Relaxed structures from a DFT study of these cases:
- a Zn vacancy near the interface of amorphous HfO2 on amorphous InGaZn4O7
- a Zn vacancy with added H near the interface of amorphous HfO2 on amorphous InGaZn4O7

They can include metastable forms and reference structures, such as a clean host or a free molecule. Learned potentials proposed many of the starting structures, and made any amorphous part.

A periodic cell (Ga11HHf40In11O157Zn43, charge -1), relaxed in HSE06:
263
Lattice="11 0 0 0 11 0 0 0 26.5684" pbc="T T T"
O 4.39 8.612 0.083
O 10.95 7.101 0.545
O 2.947 6.47 0.621
In 1.459 2.514 0.834
O 6.769 8.959 0.884
O 9.71 9.481 0.897
Zn 0.144 10.786 1.036
Zn 7.328 7.087 1.091
O 6.154 5.526 1.31
Zn 5.875 1.787 1.413
Zn 2.85 8.372 1.363
O 1.294 4.476 1.452
O 1.853 9.963 1.465
O 5.146 10.97 1.484
In 7.976 10.498 1.552
Zn 4.393 5.99 1.934
O 10.848 1.581 2.007
Zn 3.308 0.065 2.148
Zn 10.169 7.898 2.19
O 7.79 1.418 2.274
O 2.601 1.862 2.47
Zn 5.534 9.163 2.459
O 5.352 3.219 2.583
O 8.861 4.09 2.69
Zn 6.881 4.343 2.703
Ga 9.279 2.331 2.766
O 8.419 7.217 2.762
O 4.237 7.81 2.801
Zn 1.45 5.155 3.218
O 3.434 5.438 3.613
O 7.042 9.941 3.559
Zn 0.96 1.833 3.718
O 0.095 6.482 3.663
In 3.707 3.202 3.752
O 10.267 9.132 3.932
O 3.974 10.535 3.986
In 9.003 5.678 4.117
Zn 5.764 0.196 4.4
O 1.701 3.519 4.441
Zn 8.205 8.647 4.409
O 9.939 1.832 4.494
Ga 3.678 7.105 4.495
O 7.042 4.842 4.623
O 2.195 8.313 4.615
Ga 0.399 7.906 4.799
Zn 10.143 10.893 4.765
O 4.98 2.035 5.034
O 1.271 0.291 5.097
Ga 2.728 10.017 5.17
Zn 6.331 3.326 5.502
O 8.238 7.155 5.628
O 5.04 7.387 5.67
O 9.983 4.91 5.836
Zn 0.974 4.628 5.96
Zn 9.52 3.021 6.092
Zn 6.472 6.102 6.089
O 8.916 10.372 6.153
O 2.254 5.987 6.421
O 6.015 10.838 6.383
O 0.055 7.887 6.589
Ga 1.164 1.309 6.672
O 7.736 2.382 6.726
Zn 4.655 1.282 6.786
Zn 5.343 8.97 6.762
Ga 7.693 0.475 6.947
O 0.394 2.928 6.949
O 5.265 4.445 6.876
O 3.333 9.564 6.871
In 9.388 6.538 7.304
O 2.832 1.151 7.422
Zn 10.173 9.486 7.476
Zn 3.627 5.211 7.558
Zn 1.881 7.524 7.64
O 0.147 0.202 7.73
O 7.524 5.506 7.937
In 6.495 3.647 8.43
O 6.306 8.338 8.361
O 5.224 1.966 8.536
Ga 2.669 10.436 8.464
O 10.55 5.453 8.689
O 9.315 8.233 8.712
O 7.748 0.232 8.759
Zn 0.571 3.808 8.78
O 3.468 6.868 8.901
O 1.51 9.023 8.876
O 2.532 4.112 8.984
Zn 3.287 2.328 9.248
Ga 0.235 0.808 9.475
Zn 4.603 8.349 9.468
Zn 5.796 0.449 9.587
In 6.646 6.442 9.575
O 4.205 10.245 9.593
O 2.043 0.713 9.836
In 7.802 9.274 9.799
O 10.657 2.462 9.873
O 5.274 4.862 9.978
Zn 8.24 1.388 10.414
O 7.312 3.115 10.392
Ga 10.124 5.917 10.384
O 10.196 10.657 10.389
In 3.205 5.55 10.522
In 0.331 8.908 10.617
O 8.303 6.082 10.861
O 6.025 7.963 10.851
O 4.005 2.082 11.086
O 0.444 6.94 11.093
O 6.965 10.944 11.091
Zn 5.508 3.358 11.335
O 8.9 8.799 11.543
In 3.364 10.957 11.541
Zn 8.355 4.247 11.644
O 10.323 4.513 11.646
Zn 10.78 2.629 11.841
O 1.643 9.857 12.012
O 2.198 4.569 12.111
O 3.815 6.697 12.206
Zn 9.323 10.58 12.186
O 9.084 1.585 12.256
Zn 2.728 2.672 12.486
Zn 8.221 7.333 12.538
Ga 5.118 7.921 12.527
O 4.736 9.727 12.57
Zn 0.536 5.608 12.835
H 1.809 7.854 12.771
Zn 6.381 10.751 12.933
O 5.169 3.988 13.15
O 0.981 1.866 13.186
O 3.75 0.967 13.491
Zn 3.521 5.218 13.541
O 6.485 7.062 13.485
O 8.165 4.11 13.584
O 1.446 7.435 13.564
Zn 1.026 10.875 13.585
O 6.553 1.592 13.76
Ga 8.264 2.272 13.817
O 9.58 6.679 13.809
O 10.195 10.051 13.842
Zn 6.455 5.081 14.064
Zn 10.688 8.197 14.254
O 7.195 9.627 14.33
O 3.014 3.265 14.453
O 0.002 4.424 14.632
Hf 4.858 2.296 14.658
Zn 4.076 10.377 14.672
O 4.499 8.412 14.826
O 9.266 1.524 15.148
Hf 1.176 2.899 15.091
O 2.078 10.059 15.062
Hf 9.316 5.341 15.344
O 3.094 5.965 15.34
Hf 2.555 7.908 15.374
Hf 8.787 10.36 15.394
Hf 6.542 7.917 15.519
O 7.311 5.966 15.647
O 5.245 3.906 15.933
O 0.607 7.773 15.994
O 4.835 0.792 16.059
O 8.53 8.373 16.112
O 8.285 3.82 16.24
O 0.773 1.394 16.282
O 10.376 9.997 16.549
O 7.632 0.443 16.65
O 1.972 3.624 16.862
Hf 3.548 4.889 17.013
O 5.309 6.55 16.984
Hf 1.347 10.484 17.019
O 5.932 9.108 17.059
Hf 8.843 2.106 17.192
O 9.818 6.05 17.165
O 2.864 8.818 17.185
Hf 6.668 4.703 17.372
Hf 10.193 8.056 17.434
Hf 5.889 0.102 17.699
O 10.282 3.524 18.071
Hf 4.475 7.974 18.164
O 2.154 0.746 18.298
O 10.144 0.995 18.345
O 7.297 2.822 18.286
Hf 1 2.354 18.391
O 4.915 4.245 18.44
O 3.023 6.282 18.375
O 0.447 9.379 18.598
O 7.676 5.836 18.754
O 8.831 8.656 18.918
O 4.694 9.919 18.941
O 7.429 0.225 19.11
O 5.123 1.512 19.229
Hf 9.569 5.126 19.184
O 2.279 3.784 19.346
O 0.314 6.86 19.32
Hf 9.316 10.623 19.598
O 5.622 7.452 19.807
Hf 4.175 3.237 20.043
Hf 1.842 5.666 20.106
Hf 7.186 1.99 20.326
Hf 7.668 7.686 20.255
O 8.646 3.637 20.359
Hf 1.064 8.762 20.383
O 0.61 1.993 20.461
O 2.398 10.288 20.635
Hf 4.345 10.979 20.558
O 10.927 4.696 20.732
O 2.716 7.571 20.698
O 8.956 1.131 20.871
O 8.975 6.403 20.922
O 10.854 10.321 21.034
O 5.881 3.433 21.091
O 3.338 1.676 21.173
O 3.599 5.031 21.197
O 8.335 9.503 21.293
O 6.131 0.528 21.46
Hf 10.033 2.738 21.518
Hf 4.69 7.353 21.654
Hf 1.565 0.755 21.794
O 4.731 9.421 21.858
O 6.717 7.949 22.13
O 10.947 7.95 22.055
O 1.397 5.903 22.317
Hf 10.203 5.884 22.459
O 7.805 2.519 22.662
O 5.737 5.88 22.665
Hf 6.61 10.008 22.676
O 10.835 1.158 22.919
O 1.729 3.224 22.929
Hf 9.909 9.843 22.858
Hf 6.519 4.054 22.963
O 1.524 9.708 23.021
Hf 2.946 4.651 23.122
O 10.296 3.924 23.174
O 8.274 5.473 23.427
O 3.576 7.298 23.358
Hf 1.544 7.686 23.438
O 8.287 10.863 23.546
O 4.609 3.466 23.623
O 2.351 0.969 23.763
O 8.85 8.243 23.774
Hf 7.111 7.066 24.079
O 5.718 0.592 24.242
Hf 0.523 2.461 24.466
O 10.969 6.718 24.475
O 6.076 8.887 24.47
Hf 7.747 1.488 24.619
Hf 4.043 1.863 24.84
O 2.461 5.666 24.832
O 10.735 9.694 24.784
Zn 9.125 4.12 24.869
O 7.168 3.562 24.959
Hf 1.811 10.424 24.987
O 9.531 2.092 25.083
O 5.601 6.117 25.255
O 2.131 8.402 25.261
Hf 3.909 7.149 25.441
O 2.378 2.901 25.57
Hf 9.848 8.084 25.644
O 3.648 0.01 25.735
O 10.976 4.104 25.717
O 8.187 6.99 25.899
O 0.807 0.886 26.041
Hf 5.558 10.183 26.027
Zn 5.899 4.386 26.248
O 7.286 0.371 26.292
O 5.081 2.597 26.366
Hf 1.086 5.634 26.375

A periodic cell (Ga11HHf40In11O157Zn43, charge +3), relaxed in HSE06:
263
Lattice="11 0 0 0 11 0 0 0 26.5684" pbc="T T T"
O 4.384 8.615 0.083
O 10.942 7.109 0.521
O 2.948 6.483 0.63
In 1.548 2.481 0.861
O 6.767 8.958 0.903
O 9.74 9.483 0.873
Zn 0.213 10.759 1.033
Zn 7.295 7.075 1.062
O 6.147 5.493 1.318
Zn 2.862 8.371 1.38
Zn 5.894 1.788 1.462
O 1.37 4.447 1.477
In 8.002 10.493 1.517
O 5.169 10.972 1.486
O 1.846 9.92 1.651
Zn 4.384 5.964 1.941
O 10.924 1.555 1.991
Zn 3.348 0.03 2.182
O 7.837 1.404 2.224
Zn 10.18 7.887 2.159
O 2.651 1.819 2.505
Zn 5.546 9.193 2.484
O 8.918 4.062 2.616
Ga 9.337 2.304 2.695
Zn 6.93 4.325 2.687
O 8.445 7.145 2.713
O 5.445 3.135 2.756
O 4.294 7.782 2.808
Zn 1.515 5.113 3.259
O 0.133 6.449 3.634
O 7.111 9.926 3.587
O 3.486 5.41 3.664
Zn 0.988 1.74 3.753
In 3.736 3.127 3.817
O 10.261 9.108 3.959
O 4.068 10.409 3.977
In 9.076 5.589 4.068
Zn 8.153 8.467 4.248
O 9.946 1.76 4.442
Zn 5.822 0.088 4.518
O 1.726 3.443 4.455
Ga 3.783 7.106 4.486
O 7.136 4.722 4.629
Ga 0.444 7.883 4.737
Zn 10.031 10.849 4.739
O 2.262 8.252 4.751
O 4.938 1.857 5.132
O 1.361 0.27 5.209
Ga 2.794 9.992 5.168
Zn 6.318 3.186 5.411
O 8.285 7.085 5.567
O 10.001 4.779 5.821
O 5.08 7.335 5.764
Zn 0.955 4.415 5.979
Zn 6.508 5.984 6.041
Zn 9.516 2.883 6.053
O 9.154 10.574 6.443
O 2.215 5.771 6.459
O 0.071 7.777 6.528
O 6.142 10.685 6.52
Ga 1.195 1.168 6.83
O 7.755 2.303 6.751
O 5.365 4.294 6.815
Zn 4.597 1.038 6.856
O 3.505 9.789 6.878
O 0.323 2.736 7.033
Zn 5.37 8.856 6.958
Ga 7.721 0.462 7.121
In 9.382 6.367 7.219
Zn 3.745 5.105 7.38
Zn 10.289 9.347 7.398
Zn 1.672 7.189 7.559
O 2.794 1.157 7.774
O 7.483 5.561 7.896
O 0.583 10.784 7.973
In 6.67 3.546 8.346
O 5.298 1.912 8.49
Ga 2.637 10.291 8.507
O 10.674 5.487 8.672
O 9.517 8.039 8.665
Zn 0.591 3.764 8.822
O 4.239 6.463 8.76
O 6.266 8.352 8.792
O 2.565 4.137 8.948
O 7.698 0.146 8.998
O 2.078 8.442 8.954
Zn 3.482 2.458 9.118
Zn 5.758 0.346 9.524
In 6.336 6.322 9.492
In 8.085 9.137 9.563
O 4.218 10.186 9.621
Ga 0.244 0.54 9.683
Zn 4.245 8.226 9.656
O 7.973 3.248 9.935
O 0.082 2.271 9.958
O 5.468 4.417 10.178
Ga 9.985 6.055 10.26
O 1.842 10.822 10.283
In 3.527 5.321 10.435
O 10.179 10.245 10.458
Zn 7.932 1.49 10.584
In 0.787 8.828 10.561
O 8.129 6.302 10.772
O 3.563 2.061 11.043
O 6.152 1.06 11.346
O 4.553 7.036 11.268
O 0.001 7.145 11.307
Zn 5.398 2.892 11.486
Zn 8.258 4.375 11.457
O 10.282 4.573 11.454
O 7.829 9.192 11.589
In 3.606 10.981 11.569
H 6.192 9.388 11.708
Zn 10.5 2.653 11.767
O 2.287 4.815 12.066
O 5.28 9.531 12.098
Zn 2.296 2.803 12.229
O 2.123 9.189 12.208
Zn 9.192 10.483 12.178
O 8.945 1.488 12.289
Zn 8.136 7.461 12.488
O 2.466 7.879 12.616
Zn 0.412 5.647 12.717
Ga 4.837 7.892 12.88
O 0.792 1.863 13.052
Zn 6.198 0.069 13.213
O 5.103 3.941 13.171
O 8.164 4.169 13.393
O 4.159 0.573 13.511
O 6.405 7.085 13.459
O 1.61 7.436 13.64
Zn 3.432 4.896 13.652
O 9.476 6.833 13.766
O 10.135 10.017 13.79
Ga 8.308 2.386 13.902
Zn 6.461 5.099 13.892
Zn 0.772 0.088 14.072
O 6.598 1.804 14.116
O 2.87 3 14.243
Zn 10.755 8.216 14.245
O 7.161 9.755 14.349
O 10.942 4.494 14.446
O 4.377 8.383 14.643
Hf 4.786 2.337 14.758
Hf 1.023 2.876 14.997
O 1.958 9.86 15.067
Zn 3.875 10.358 15.073
O 9.403 1.622 15.168
O 3.113 5.813 15.243
Hf 9.268 5.399 15.253
Hf 8.769 10.377 15.432
O 7.265 5.948 15.516
Hf 6.582 7.955 15.507
Hf 2.517 7.736 15.701
O 0.924 1.112 15.809
O 5.028 3.92 16.01
O 0.56 7.615 15.967
O 8.231 3.829 16.101
O 8.473 8.412 16.125
O 4.665 0.893 16.176
O 7.614 0.542 16.589
O 10.395 9.911 16.551
O 1.796 3.551 16.738
O 5.835 9.311 16.9
Hf 3.354 4.837 17.04
O 5.547 6.794 16.962
O 9.676 6.065 17.081
O 3 9.185 17.149
Hf 1.339 10.513 17.066
Hf 8.765 2.203 17.203
Hf 6.614 4.863 17.316
Hf 10.19 8.014 17.492
O 2.987 6.735 17.616
Hf 5.877 0.254 17.698
O 10.191 3.586 18.057
Hf 4.567 8.157 18.101
O 2.032 0.954 18.217
O 10.203 1.042 18.242
O 7.233 3.004 18.251
O 4.828 4.547 18.445
Hf 0.89 2.499 18.523
O 0.541 9.298 18.643
O 7.63 5.929 18.732
O 8.82 8.742 18.893
O 7.473 0.429 19.036
O 4.815 10.057 18.992
O 2.252 4.112 19.139
O 0.154 6.676 19.146
O 5.125 1.673 19.216
Hf 9.493 5.21 19.182
Hf 9.297 10.718 19.59
O 5.565 7.54 19.787
Hf 4.173 3.438 20.036
Hf 7.627 7.781 20.246
Hf 7.165 2.123 20.315
Hf 1.588 5.708 20.303
O 8.592 3.721 20.37
O 0.552 2.199 20.499
Hf 1.158 8.997 20.508
Hf 4.361 0.164 20.565
O 2.642 7.559 20.599
O 2.407 10.526 20.629
O 8.941 1.232 20.843
O 10.81 4.769 20.831
O 8.895 6.49 20.937
O 10.818 10.463 21.027
O 3.303 1.896 21.084
O 5.854 3.564 21.084
O 3.445 5.016 21.248
O 8.291 9.598 21.244
O 6.129 0.654 21.46
Hf 9.908 2.849 21.624
Hf 4.651 7.457 21.654
Hf 1.565 0.995 21.839
O 4.689 9.534 21.829
O 10.954 7.979 21.989
O 6.668 8.044 22.115
O 1.321 5.901 22.391
O 7.808 2.62 22.646
O 5.686 5.959 22.626
Hf 10.052 6.01 22.565
Hf 6.562 10.092 22.667
Hf 9.882 9.885 22.831
O 1.631 3.151 22.918
O 1.519 9.695 22.913
O 10.822 1.217 22.974
Hf 6.475 4.138 22.984
Hf 2.853 4.599 23.173
O 10.221 4.025 23.27
O 3.523 7.359 23.339
O 8.171 5.514 23.437
Hf 1.492 7.702 23.466
O 8.268 10.901 23.531
O 4.566 3.513 23.647
O 2.528 0.931 23.671
O 8.867 8.213 23.692
Hf 7.052 7.142 24.068
O 5.699 0.649 24.238
O 10.914 6.747 24.474
O 6.056 8.953 24.453
Hf 7.709 1.507 24.638
Hf 0.418 2.517 24.557
O 10.747 9.69 24.713
O 2.407 5.702 24.839
Hf 4.059 1.882 24.874
Hf 1.835 10.46 24.885
O 7.127 3.578 24.965
Zn 9.054 4.165 24.958
O 9.479 2.116 25.153
O 5.574 6.142 25.235
O 2.124 8.465 25.253
Hf 3.874 7.168 25.434
O 2.333 2.933 25.532
Hf 9.834 8.115 25.637
O 3.622 0.038 25.773
O 10.908 4.142 25.787
O 8.155 7.052 25.866
O 0.834 0.875 26
Hf 5.532 10.197 26.055
Zn 5.867 4.403 26.25
O 7.281 0.356 26.264
O 5.05 2.618 26.438
Hf 1.084 5.62 26.437
